Relaxed structures from a DFT study of SiMe2Cl2 adsorbed on bare NiSi(010), in the setting Pnma, whose b is the shortest axis

They can include metastable forms and reference structures, such as a clean host or a free molecule. Learned potentials proposed many of the starting structures, and made any amorphous part.

A slab (C2Cl2H6Ni40Si41), relaxed in r2SCAN+rVV10 with the first 32 atoms held:
91
Lattice="10.1792 0 0 0 11.0949 0 0 0 28" pbc="T T F"
Si 4.181 0.468 5
Si 9.271 0.468 5
Si 1.636 2.305 5
Si 6.726 2.305 5
Ni 5.048 3.819 5
Ni 10.138 3.819 5
Ni 2.503 4.502 5
Ni 7.593 4.502 5
Si 4.181 6.016 5
Si 9.271 6.016 5
Si 1.636 7.853 5
Si 6.726 7.853 5
Ni 5.048 9.367 5
Ni 10.138 9.367 5
Ni 2.503 10.049 5
Ni 7.593 10.049 5
Ni 2.586 1.046 6.674
Ni 7.676 1.046 6.674
Ni 0.041 1.728 6.674
Ni 5.131 1.728 6.674
Si 3.453 3.242 6.674
Si 8.543 3.242 6.674
Si 0.908 5.079 6.674
Si 5.998 5.079 6.674
Ni 2.586 6.593 6.674
Ni 7.676 6.593 6.674
Ni 0.041 7.276 6.674
Ni 5.131 7.276 6.674
Si 3.453 8.79 6.674
Si 8.543 8.79 6.674
Si 0.908 10.627 6.674
Si 5.998 10.627 6.674
Si 4.173 5.853 8.204
Si 9.269 5.854 8.2
Si 1.639 8.016 8.196
Si 6.725 8.013 8.2
Ni 10.104 9.459 8.339
Si 4.172 0.56 8.415
Si 9.254 0.559 8.412
Si 1.613 2.206 8.407
Si 6.724 2.206 8.423
Ni 5.038 3.725 8.359
Ni 10.116 3.729 8.377
Ni 2.462 4.395 8.396
Ni 7.568 4.403 8.37
Ni 5.018 9.46 8.356
Ni 2.485 10.142 8.377
Ni 7.57 10.14 8.37
Ni 2.568 6.609 9.64
Ni 7.675 6.621 9.642
Ni 0.036 7.269 9.625
Ni 5.13 7.256 9.644
Si 5.971 5.16 9.912
Si 3.429 8.706 9.92
Si 8.523 8.729 9.924
Si 0.827 5.163 9.969
Ni 2.54 1.084 10.21
Ni 7.642 1.105 10.248
Ni 10.171 1.65 10.228
Ni 5.103 1.664 10.23
Si 3.548 3.313 10.169
Si 8.632 3.349 10.211
Si 0.925 10.53 10.167
Si 6.043 10.544 10.177
Si 1.566 2.804 11.465
Ni 2.488 4.924 11.484
Ni 7.551 4.951 11.516
Ni 5.01 8.928 11.532
Si 4.132 0.013 11.62
Si 6.683 2.765 11.61
Ni 4.992 4.204 11.632
Si 4.275 6.421 11.608
Si 9.319 6.491 11.58
Si 1.741 7.465 11.603
Si 6.809 7.458 11.605
Ni 10.1 8.912 11.551
Ni 2.428 9.69 11.602
Ni 7.523 9.68 11.625
Si 9.226 0.011 11.66
Ni 10.063 4.26 11.783
Cl 9.474 3.687 14.121
H 2.41 4.966 14.17
Cl 1.931 1.667 14.432
C 2.108 4.767 15.203
Si 0.998 3.302 15.277
H 1.599 5.654 15.586
H 3.009 4.59 15.795
H 9.905 1.967 16.896
C 0.389 2.831 16.954
H 10.021 3.66 17.407
H 1.231 2.576 17.601

A slab (C2Cl2H6Ni40Si41), relaxed in r2SCAN+rVV10 with the first 32 atoms held:
91
Lattice="10.1792 0 0 0 11.0949 0 0 0 28" pbc="T T F"
Si 4.181 0.468 5
Si 9.271 0.468 5
Si 1.636 2.305 5
Si 6.726 2.305 5
Ni 5.048 3.819 5
Ni 10.138 3.819 5
Ni 2.503 4.502 5
Ni 7.593 4.502 5
Si 4.181 6.016 5
Si 9.271 6.016 5
Si 1.636 7.853 5
Si 6.726 7.853 5
Ni 5.048 9.367 5
Ni 10.138 9.367 5
Ni 2.503 10.049 5
Ni 7.593 10.049 5
Ni 2.586 1.046 6.674
Ni 7.676 1.046 6.674
Ni 0.041 1.728 6.674
Ni 5.131 1.728 6.674
Si 3.453 3.242 6.674
Si 8.543 3.242 6.674
Si 0.908 5.079 6.674
Si 5.998 5.079 6.674
Ni 2.586 6.593 6.674
Ni 7.676 6.593 6.674
Ni 0.041 7.276 6.674
Ni 5.131 7.276 6.674
Si 3.453 8.79 6.674
Si 8.543 8.79 6.674
Si 0.908 10.627 6.674
Si 5.998 10.627 6.674
Si 4.184 5.858 8.199
Si 9.27 5.857 8.201
Si 1.637 8.013 8.204
Si 6.717 8.012 8.206
Ni 2.471 4.414 8.337
Si 4.159 0.566 8.411
Si 9.268 0.566 8.423
Si 1.62 2.217 8.41
Si 6.715 2.214 8.415
Ni 5.03 3.731 8.375
Ni 10.116 3.73 8.37
Ni 7.562 4.409 8.356
Ni 5.006 9.469 8.385
Ni 10.115 9.465 8.373
Ni 2.482 10.138 8.373
Ni 7.582 10.142 8.361
Ni 2.583 6.603 9.633
Ni 7.673 6.61 9.646
Ni 0.042 7.248 9.643
Ni 5.112 7.263 9.65
Si 0.893 5.14 9.925
Si 5.972 5.161 9.922
Si 8.515 8.706 9.912
Si 3.374 8.715 9.978
Ni 2.54 1.123 10.221
Ni 7.644 1.106 10.229
Ni 0.008 1.67 10.245
Ni 5.084 1.689 10.216
Si 3.469 3.34 10.163
Si 8.583 3.321 10.175
Si 1.007 10.516 10.213
Si 6.081 10.553 10.159
Ni 7.555 4.937 11.532
Ni 5.035 8.948 11.498
Ni 10.094 8.918 11.515
Si 4.115 11.07 11.483
Si 9.227 0.007 11.595
Si 6.679 2.756 11.627
Ni 4.973 4.173 11.603
Ni 10.068 4.184 11.62
Ni 2.467 4.954 11.554
Si 4.289 6.399 11.609
Si 9.355 6.405 11.604
Si 1.687 7.382 11.585
Si 6.822 7.451 11.609
Ni 7.533 9.672 11.624
Si 1.594 2.76 11.657
Ni 2.429 9.612 11.796
H 4.648 1.094 13.995
Cl 1.801 10.201 14.104
H 5.005 9.034 14.221
C 4.171 1.089 14.98
H 3.403 1.865 14.992
C 4.588 9.09 15.232
H 4.064 8.157 15.439
Si 3.453 10.531 15.375
H 4.933 1.344 15.721
H 5.413 9.193 15.942
Cl 2.632 10.593 17.256

A slab (C2Cl2H6Ni40Si41), relaxed in r2SCAN+rVV10 with the first 32 atoms held:
91
Lattice="10.1792 0 0 0 11.0949 0 0 0 28" pbc="T T F"
Si 4.181 0.468 5
Si 9.271 0.468 5
Si 1.636 2.305 5
Si 6.726 2.305 5
Ni 5.048 3.819 5
Ni 10.138 3.819 5
Ni 2.503 4.502 5
Ni 7.593 4.502 5
Si 4.181 6.016 5
Si 9.271 6.016 5
Si 1.636 7.853 5
Si 6.726 7.853 5
Ni 5.048 9.367 5
Ni 10.138 9.367 5
Ni 2.503 10.049 5
Ni 7.593 10.049 5
Ni 2.586 1.046 6.674
Ni 7.676 1.046 6.674
Ni 0.041 1.728 6.674
Ni 5.131 1.728 6.674
Si 3.453 3.242 6.674
Si 8.543 3.242 6.674
Si 0.908 5.079 6.674
Si 5.998 5.079 6.674
Ni 2.586 6.593 6.674
Ni 7.676 6.593 6.674
Ni 0.041 7.276 6.674
Ni 5.131 7.276 6.674
Si 3.453 8.79 6.674
Si 8.543 8.79 6.674
Si 0.908 10.627 6.674
Si 5.998 10.627 6.674
Si 4.172 5.857 8.206
Si 9.271 5.855 8.204
Si 1.64 8.011 8.2
Si 6.725 8.012 8.201
Ni 10.105 9.455 8.338
Si 4.169 0.56 8.415
Si 9.254 0.557 8.411
Si 1.614 2.208 8.411
Si 6.723 2.208 8.422
Ni 5.037 3.727 8.361
Ni 10.117 3.73 8.373
Ni 2.461 4.401 8.383
Ni 7.57 4.404 8.373
Ni 5.017 9.46 8.356
Ni 2.485 10.138 8.375
Ni 7.571 10.139 8.37
Ni 7.676 6.621 9.643
Ni 0.039 7.265 9.634
Ni 5.128 7.259 9.646
Ni 2.567 6.606 9.651
Si 5.969 5.164 9.912
Si 3.427 8.709 9.923
Si 8.528 8.728 9.925
Si 0.83 5.152 9.979
Ni 2.54 1.085 10.216
Ni 7.642 1.103 10.244
Ni 5.098 1.667 10.228
Ni 10.175 1.653 10.221
Si 3.537 3.317 10.159
Si 8.64 3.351 10.211
Si 0.925 10.53 10.164
Si 6.037 10.547 10.174
Si 1.575 2.8 11.483
Ni 2.49 4.923 11.5
Ni 7.548 4.951 11.514
Ni 5.01 8.932 11.533
Si 4.135 0.018 11.629
Si 6.679 2.767 11.591
Ni 4.987 4.201 11.625
Si 4.277 6.42 11.611
Si 9.323 6.482 11.586
Si 1.745 7.469 11.612
Si 6.812 7.465 11.604
Ni 10.102 8.916 11.553
Ni 2.429 9.696 11.605
Ni 7.523 9.687 11.618
Si 9.229 0.016 11.656
Ni 10.062 4.251 11.794
H 1.867 1.419 13.905
Cl 9.408 3.641 14.089
H 2.506 4.561 14.263
H 0.603 0.727 14.934
C 1.425 1.445 14.906
C 2.085 4.489 15.27
Si 0.84 3.135 15.354
H 1.631 5.448 15.523
H 2.189 1.124 15.618
H 2.896 4.292 15.975
Cl 0.003 3.077 17.227

A slab (C2Cl2H6Ni40Si41), relaxed in r2SCAN+rVV10 with the first 32 atoms held:
91
Lattice="10.1792 0 0 0 11.0949 0 0 0 28" pbc="T T F"
Si 4.181 0.468 5
Si 9.271 0.468 5
Si 1.636 2.305 5
Si 6.726 2.305 5
Ni 5.048 3.819 5
Ni 10.138 3.819 5
Ni 2.503 4.502 5
Ni 7.593 4.502 5
Si 4.181 6.016 5
Si 9.271 6.016 5
Si 1.636 7.853 5
Si 6.726 7.853 5
Ni 5.048 9.367 5
Ni 10.138 9.367 5
Ni 2.503 10.049 5
Ni 7.593 10.049 5
Ni 2.586 1.046 6.674
Ni 7.676 1.046 6.674
Ni 0.041 1.728 6.674
Ni 5.131 1.728 6.674
Si 3.453 3.242 6.674
Si 8.543 3.242 6.674
Si 0.908 5.079 6.674
Si 5.998 5.079 6.674
Ni 2.586 6.593 6.674
Ni 7.676 6.593 6.674
Ni 0.041 7.276 6.674
Ni 5.131 7.276 6.674
Si 3.453 8.79 6.674
Si 8.543 8.79 6.674
Si 0.908 10.627 6.674
Si 5.998 10.627 6.674
Si 4.184 5.858 8.199
Si 9.27 5.857 8.202
Si 1.636 8.013 8.204
Si 6.717 8.012 8.206
Ni 2.47 4.414 8.337
Si 4.159 0.566 8.41
Si 9.268 0.566 8.423
Si 1.619 2.218 8.41
Si 6.715 2.214 8.415
Ni 5.03 3.731 8.375
Ni 10.115 3.73 8.37
Ni 7.563 4.41 8.356
Ni 5.006 9.469 8.386
Ni 10.115 9.465 8.372
Ni 2.482 10.138 8.373
Ni 7.582 10.142 8.36
Ni 2.583 6.603 9.634
Ni 7.674 6.611 9.647
Ni 0.042 7.249 9.645
Ni 5.112 7.263 9.65
Si 0.893 5.141 9.925
Si 5.973 5.161 9.922
Si 8.515 8.707 9.913
Si 3.374 8.715 9.977
Ni 2.539 1.123 10.22
Ni 7.644 1.107 10.23
Ni 0.008 1.671 10.245
Ni 5.085 1.69 10.215
Si 3.469 3.34 10.163
Si 8.583 3.322 10.175
Si 1.005 10.518 10.212
Si 6.083 10.553 10.16
Ni 7.554 4.937 11.533
Ni 5.035 8.948 11.497
Ni 10.095 8.92 11.516
Si 4.116 11.07 11.478
Si 9.227 0.009 11.598
Si 6.679 2.756 11.628
Ni 4.973 4.173 11.603
Ni 10.067 4.184 11.621
Ni 2.467 4.954 11.554
Si 4.289 6.398 11.607
Si 9.355 6.405 11.605
Si 1.688 7.385 11.586
Si 6.822 7.452 11.61
Ni 7.534 9.672 11.626
Si 1.594 2.76 11.657
Ni 2.429 9.615 11.794
H 4.899 0.841 14.026
Cl 1.821 10.242 14.098
H 4.903 8.801 14.218
H 3.677 1.748 14.935
C 4.37 0.907 14.982
C 4.491 8.887 15.228
H 3.882 8.004 15.427
Si 3.493 10.427 15.373
H 5.111 1.111 15.759
H 5.319 8.909 15.94
Cl 2.676 10.57 17.25

A slab (C2Cl2H6Ni40Si41), relaxed in r2SCAN+rVV10 with the first 32 atoms held:
91
Lattice="10.1792 0 0 0 11.0949 0 0 0 28" pbc="T T F"
Si 4.181 0.468 5
Si 9.271 0.468 5
Si 1.636 2.305 5
Si 6.726 2.305 5
Ni 5.048 3.819 5
Ni 10.138 3.819 5
Ni 2.503 4.502 5
Ni 7.593 4.502 5
Si 4.181 6.016 5
Si 9.271 6.016 5
Si 1.636 7.853 5
Si 6.726 7.853 5
Ni 5.048 9.367 5
Ni 10.138 9.367 5
Ni 2.503 10.049 5
Ni 7.593 10.049 5
Ni 2.586 1.046 6.674
Ni 7.676 1.046 6.674
Ni 0.041 1.728 6.674
Ni 5.131 1.728 6.674
Si 3.453 3.242 6.674
Si 8.543 3.242 6.674
Si 0.908 5.079 6.674
Si 5.998 5.079 6.674
Ni 2.586 6.593 6.674
Ni 7.676 6.593 6.674
Ni 0.041 7.276 6.674
Ni 5.131 7.276 6.674
Si 3.453 8.79 6.674
Si 8.543 8.79 6.674
Si 0.908 10.627 6.674
Si 5.998 10.627 6.674
Si 4.162 5.824 8.181
Si 9.274 5.832 8.187
Si 1.631 8.031 8.177
Si 6.726 8.042 8.183
Ni 10.1 9.467 8.34
Si 4.163 0.567 8.406
Si 9.264 0.575 8.428
Si 1.624 2.186 8.432
Si 6.725 2.207 8.414
Ni 5.028 3.715 8.38
Ni 10.122 3.714 8.356
Ni 2.451 4.375 8.388
Ni 7.568 4.39 8.383
Ni 5.013 9.485 8.383
Ni 2.482 10.152 8.38
Ni 7.573 10.159 8.378
Ni 2.555 6.602 9.586
Ni 7.677 6.623 9.595
Ni 0.035 7.255 9.595
Ni 5.123 7.255 9.574
Si 5.968 5.184 9.891
Si 3.412 8.681 9.894
Si 8.522 8.719 9.905
Si 0.837 5.129 9.962
Ni 7.646 1.107 10.239
Ni 0.03 1.654 10.25
Ni 5.094 1.693 10.183
Si 3.436 3.282 10.201
Si 8.713 3.367 10.227
Si 0.95 10.541 10.167
Si 6.013 10.582 10.207
Ni 2.568 1.072 10.256
Si 6.686 2.815 11.495
Ni 2.474 4.956 11.487
Ni 7.563 4.977 11.479
Ni 4.996 8.906 11.473
Ni 10.118 8.912 11.505
Si 9.228 0.015 11.616
Ni 4.966 4.201 11.566
Si 4.26 6.436 11.552
Si 9.336 6.492 11.565
Si 1.733 7.416 11.582
Si 6.8 7.455 11.559
Ni 2.436 9.651 11.591
Ni 7.525 9.68 11.598
Si 4.132 0.044 11.708
Si 1.602 2.68 11.728
Ni 10.084 4.285 11.792
Cl 4.598 0.732 13.652
Si 1.496 2.503 14.055
Cl 9.794 3.586 14.088
H 0.366 0.323 14.369
H 2.674 4.598 14.582
C 1.133 0.888 14.901
H 2.037 0.279 14.95
H 3.678 3.191 14.959
C 2.664 3.592 15.007
H 0.781 1.073 15.92
H 2.362 3.655 16.055

A slab (C2Cl2H6Ni40Si41), relaxed in rev-vdW-DF2 with the first 32 atoms held:
91
Lattice="10.2708 0 0 0 11.1947 0 0 0 28.252" pbc="T T F"
Si 4.219 0.472 5.045
Si 9.354 0.472 5.045
Si 1.651 2.326 5.045
Si 6.787 2.326 5.045
Ni 5.093 3.853 5.045
Ni 10.229 3.853 5.045
Ni 2.526 4.543 5.045
Ni 7.661 4.543 5.045
Si 4.219 6.07 5.045
Si 9.354 6.07 5.045
Si 1.651 7.924 5.045
Si 6.787 7.924 5.045
Ni 5.093 9.451 5.045
Ni 10.229 9.451 5.045
Ni 2.526 10.139 5.045
Ni 7.661 10.139 5.045
Ni 2.609 1.055 6.734
Ni 7.745 1.055 6.734
Ni 0.041 1.744 6.734
Ni 5.177 1.744 6.734
Si 3.484 3.271 6.734
Si 8.62 3.271 6.734
Si 0.916 5.125 6.734
Si 6.052 5.125 6.734
Ni 2.609 6.652 6.734
Ni 7.745 6.652 6.734
Ni 0.041 7.341 6.734
Ni 5.177 7.341 6.734
Si 3.484 8.869 6.734
Si 8.62 8.869 6.734
Si 0.916 10.723 6.734
Si 6.052 10.723 6.734
Si 4.201 5.929 8.294
Si 9.341 5.929 8.289
Si 1.644 8.066 8.285
Si 6.775 8.063 8.288
Ni 5.08 3.771 8.423
Ni 10.205 3.775 8.443
Ni 7.637 4.449 8.436
Ni 5.064 9.538 8.424
Ni 10.196 9.539 8.41
Ni 2.505 10.22 8.444
Ni 7.636 10.22 8.437
Si 4.194 0.56 8.483
Si 9.322 0.562 8.483
Si 1.613 2.232 8.477
Si 6.769 2.232 8.49
Ni 2.485 4.443 8.46
Ni 0.035 7.329 9.75
Ni 2.592 6.674 9.773
Ni 7.742 6.685 9.769
Ni 5.175 7.316 9.774
Si 0.853 5.198 10.049
Si 6.037 5.192 9.999
Si 3.474 8.798 10.006
Si 8.612 8.819 10.008
Si 3.573 3.336 10.232
Si 0.93 10.631 10.24
Si 6.092 10.647 10.246
Ni 2.562 1.089 10.28
Ni 7.709 1.109 10.317
Ni 5.149 1.685 10.298
Ni 10.261 1.673 10.303
Si 8.695 3.369 10.276
Si 1.592 2.777 11.591
Ni 2.511 4.914 11.589
Ni 7.62 4.947 11.622
Ni 5.058 9.061 11.637
Si 4.175 0.064 11.734
Si 6.745 2.743 11.732
Ni 5.043 4.195 11.716
Si 4.315 6.417 11.732
Si 9.411 6.491 11.707
Si 1.766 7.599 11.728
Si 6.875 7.585 11.727
Ni 10.19 9.034 11.657
Ni 2.461 9.823 11.686
Ni 7.598 9.809 11.709
Si 9.31 0.053 11.771
Ni 10.159 4.245 11.847
Cl 9.534 3.629 14.241
H 2.377 4.953 14.296
Cl 1.937 1.628 14.537
C 2.081 4.742 15.337
Si 0.978 3.258 15.406
H 1.561 5.626 15.735
H 2.994 4.566 15.927
H 9.991 1.881 17.022
C 0.378 2.758 17.09
H 10.089 3.583 17.555
H 1.232 2.505 17.735

A slab (C2Cl2H6Ni40Si41), relaxed in vdW-DF2 with the first 32 atoms held:
91
Lattice="10.5823 0 0 0 11.5342 0 0 0 29.1088" pbc="T T F"
Si 4.347 0.486 5.198
Si 9.638 0.486 5.198
Si 1.701 2.396 5.198
Si 6.992 2.396 5.198
Ni 5.248 3.97 5.198
Ni 10.54 3.97 5.198
Ni 2.602 4.68 5.198
Ni 7.894 4.68 5.198
Si 4.347 6.254 5.198
Si 9.638 6.254 5.198
Si 1.701 8.164 5.198
Si 6.992 8.164 5.198
Ni 5.248 9.738 5.198
Ni 10.54 9.738 5.198
Ni 2.602 10.447 5.198
Ni 7.894 10.447 5.198
Ni 2.688 1.087 6.938
Ni 7.98 1.087 6.938
Ni 0.043 1.796 6.938
Ni 5.334 1.796 6.938
Si 3.59 3.37 6.938
Si 8.881 3.37 6.938
Si 0.944 5.28 6.938
Si 6.236 5.28 6.938
Ni 2.688 6.854 6.938
Ni 7.98 6.854 6.938
Ni 0.043 7.564 6.938
Ni 5.334 7.564 6.938
Si 3.59 9.138 6.938
Si 8.881 9.138 6.938
Si 0.944 11.048 6.938
Si 6.236 11.048 6.938
Si 4.313 0.466 8.646
Si 1.659 2.415 8.647
Si 6.958 2.414 8.648
Si 4.311 6.23 8.643
Si 9.599 6.231 8.645
Si 1.665 8.189 8.644
Si 6.956 8.189 8.643
Si 9.599 0.469 8.651
Ni 5.253 3.997 8.658
Ni 10.541 4 8.668
Ni 2.605 4.647 8.67
Ni 7.896 4.648 8.665
Ni 5.251 9.768 8.665
Ni 10.541 9.77 8.663
Ni 2.606 10.419 8.665
Ni 7.895 10.42 8.665
Ni 2.657 1.135 10.377
Ni 7.943 1.141 10.393
Ni 0 1.74 10.398
Ni 5.306 1.741 10.382
Si 3.633 3.331 10.394
Si 8.897 3.332 10.405
Si 0.954 5.337 10.394
Si 6.254 5.324 10.392
Ni 2.654 6.907 10.372
Ni 7.944 6.908 10.368
Ni 0.007 7.519 10.365
Ni 5.3 7.511 10.369
Si 3.611 9.091 10.395
Si 8.9 9.097 10.396
Si 0.968 11.082 10.403
Si 6.259 11.085 10.404
Ni 5.228 4.007 11.936
Ni 10.51 4.015 11.928
Ni 2.587 4.673 11.905
Ni 7.867 4.668 11.925
Ni 5.227 9.75 11.928
Ni 10.518 9.75 11.93
Ni 2.583 10.413 11.927
Ni 7.866 10.409 11.935
Si 1.684 2.545 11.997
Si 9.614 0.348 12.069
Si 4.333 0.357 12.064
Si 6.971 2.524 12.079
Si 4.338 6.152 12.076
Si 9.616 6.161 12.074
Si 1.689 8.271 12.077
Si 6.977 8.267 12.071
H 2.089 4.774 14.786
Cl 9.762 3.079 15.322
Cl 2.159 1.472 15.538
C 1.937 4.686 15.864
H 1.354 5.547 16.201
Si 1.049 3.095 16.286
H 2.916 4.714 16.35
C 0.769 2.821 18.117
H 0.256 1.875 18.295
H 0.161 3.629 18.531
H 1.726 2.801 18.645

A slab (C2Cl2H6Ni40Si41), relaxed in rev-vdW-DF2 with the first 32 atoms held:
91
Lattice="10.2708 0 0 0 11.1947 0 0 0 28.252" pbc="T T F"
Si 4.219 0.472 5.045
Si 9.354 0.472 5.045
Si 1.651 2.326 5.045
Si 6.787 2.326 5.045
Ni 5.093 3.853 5.045
Ni 10.229 3.853 5.045
Ni 2.526 4.543 5.045
Ni 7.661 4.543 5.045
Si 4.219 6.07 5.045
Si 9.354 6.07 5.045
Si 1.651 7.924 5.045
Si 6.787 7.924 5.045
Ni 5.093 9.451 5.045
Ni 10.229 9.451 5.045
Ni 2.526 10.139 5.045
Ni 7.661 10.139 5.045
Ni 2.609 1.055 6.734
Ni 7.745 1.055 6.734
Ni 0.041 1.744 6.734
Ni 5.177 1.744 6.734
Si 3.484 3.271 6.734
Si 8.62 3.271 6.734
Si 0.916 5.125 6.734
Si 6.052 5.125 6.734
Ni 2.609 6.652 6.734
Ni 7.745 6.652 6.734
Ni 0.041 7.341 6.734
Ni 5.177 7.341 6.734
Si 3.484 8.869 6.734
Si 8.62 8.869 6.734
Si 0.916 10.723 6.734
Si 6.052 10.723 6.734
Si 4.19 5.889 8.263
Si 9.346 5.899 8.268
Si 1.636 8.089 8.259
Si 6.776 8.101 8.264
Ni 5.071 3.755 8.446
Ni 10.209 3.755 8.425
Ni 7.635 4.432 8.448
Ni 10.191 9.553 8.411
Ni 7.638 10.244 8.446
Si 4.185 0.572 8.476
Si 9.331 0.582 8.502
Si 1.623 2.207 8.502
Si 6.772 2.228 8.486
Ni 2.473 4.415 8.46
Ni 5.059 9.57 8.453
Ni 2.501 10.237 8.451
Ni 2.577 6.665 9.695
Ni 7.744 6.689 9.704
Ni 0.033 7.315 9.701
Ni 5.17 7.313 9.683
Si 0.857 5.167 10.04
Si 6.035 5.219 9.972
Si 3.456 8.766 9.974
Si 8.611 8.808 9.985
Si 0.954 10.636 10.25
Ni 2.588 1.081 10.333
Ni 7.713 1.115 10.321
Ni 0.026 1.674 10.335
Ni 5.139 1.709 10.257
Si 3.476 3.313 10.282
Si 8.77 3.389 10.299
Si 6.072 10.675 10.288
Si 6.743 2.806 11.631
Ni 2.498 4.983 11.593
Ni 7.63 4.998 11.587
Ni 5.043 8.999 11.582
Ni 10.209 9.008 11.613
Si 9.31 0.042 11.736
Ni 5.02 4.222 11.66
Si 4.31 6.462 11.677
Si 9.434 6.51 11.684
Si 1.76 7.515 11.707
Si 6.878 7.555 11.685
Ni 2.463 9.753 11.679
Ni 7.602 9.786 11.69
Si 4.165 0.057 11.795
Si 1.617 2.689 11.819
Ni 10.178 4.289 11.868
Cl 4.649 0.762 13.75
Si 1.504 2.478 14.156
Cl 9.865 3.544 14.174
H 0.397 0.263 14.43
H 2.663 4.594 14.718
C 1.149 0.841 14.988
H 2.07 0.244 15.051
H 3.672 3.179 15.121
C 2.647 3.58 15.144
H 0.77 1.015 16.008
H 2.313 3.637 16.191

A slab (C2Cl2H6Ni40Si41), relaxed in vdW-DF2 with the first 32 atoms held:
91
Lattice="10.5823 0 0 0 11.5342 0 0 0 29.1088" pbc="T T F"
Si 4.347 0.486 5.198
Si 9.638 0.486 5.198
Si 1.701 2.396 5.198
Si 6.992 2.396 5.198
Ni 5.248 3.97 5.198
Ni 10.54 3.97 5.198
Ni 2.602 4.68 5.198
Ni 7.894 4.68 5.198
Si 4.347 6.254 5.198
Si 9.638 6.254 5.198
Si 1.701 8.164 5.198
Si 6.992 8.164 5.198
Ni 5.248 9.738 5.198
Ni 10.54 9.738 5.198
Ni 2.602 10.447 5.198
Ni 7.894 10.447 5.198
Ni 2.688 1.087 6.938
Ni 7.98 1.087 6.938
Ni 0.043 1.796 6.938
Ni 5.334 1.796 6.938
Si 3.59 3.37 6.938
Si 8.881 3.37 6.938
Si 0.944 5.28 6.938
Si 6.236 5.28 6.938
Ni 2.688 6.854 6.938
Ni 7.98 6.854 6.938
Ni 0.043 7.564 6.938
Ni 5.334 7.564 6.938
Si 3.59 9.138 6.938
Si 8.881 9.138 6.938
Si 0.944 11.048 6.938
Si 6.236 11.048 6.938
Ni 10.547 3.968 8.647
Si 4.303 6.194 8.617
Si 9.609 6.199 8.61
Si 1.667 8.21 8.611
Si 6.957 8.229 8.609
Ni 10.541 9.787 8.648
Si 4.3 0.491 8.658
Si 9.623 0.503 8.682
Si 1.673 2.37 8.693
Si 6.966 2.402 8.65
Ni 5.252 3.974 8.654
Ni 2.595 4.609 8.702
Ni 7.897 4.633 8.668
Ni 5.248 9.799 8.698
Ni 2.605 10.442 8.673
Ni 7.904 10.454 8.651
Si 6.244 5.356 10.331
Ni 2.633 6.879 10.296
Ni 7.95 6.915 10.274
Ni 0.005 7.525 10.276
Ni 5.302 7.508 10.29
Si 3.57 9.036 10.335
Si 8.898 9.093 10.339
Ni 7.969 1.156 10.421
Ni 5.312 1.745 10.402
Si 3.599 3.295 10.442
Si 8.979 3.36 10.43
Si 0.901 5.328 10.366
Si 0.97 11.08 10.411
Si 6.281 11.113 10.438
Ni 2.674 1.136 10.533
Ni 0.044 1.74 10.503
Ni 2.549 4.714 11.83
Ni 5.224 9.66 11.8
Ni 5.219 4.071 11.878
Ni 7.886 4.766 11.851
Ni 10.522 9.693 11.892
Ni 2.562 10.322 11.889
Ni 7.881 10.358 11.917
Si 6.984 2.643 11.964
Ni 10.486 4.133 12.02
Si 4.302 6.197 12.016
Si 6.995 8.21 12.03
Si 4.325 0.255 12.079
Si 9.605 0.301 12.068
Si 9.61 6.303 12.068
Si 1.688 8.186 12.076
Si 1.653 2.555 12.187
Cl 4.799 0.961 14.081
Si 1.457 2.274 14.565
Cl 10.042 3.146 14.712
H 0.586 11.481 14.873
H 2.458 4.481 15.154
H 2.292 0.063 15.345
C 1.327 0.573 15.373
H 3.588 3.163 15.511
C 2.54 3.467 15.551
H 1.027 0.695 16.419
H 2.218 3.478 16.596
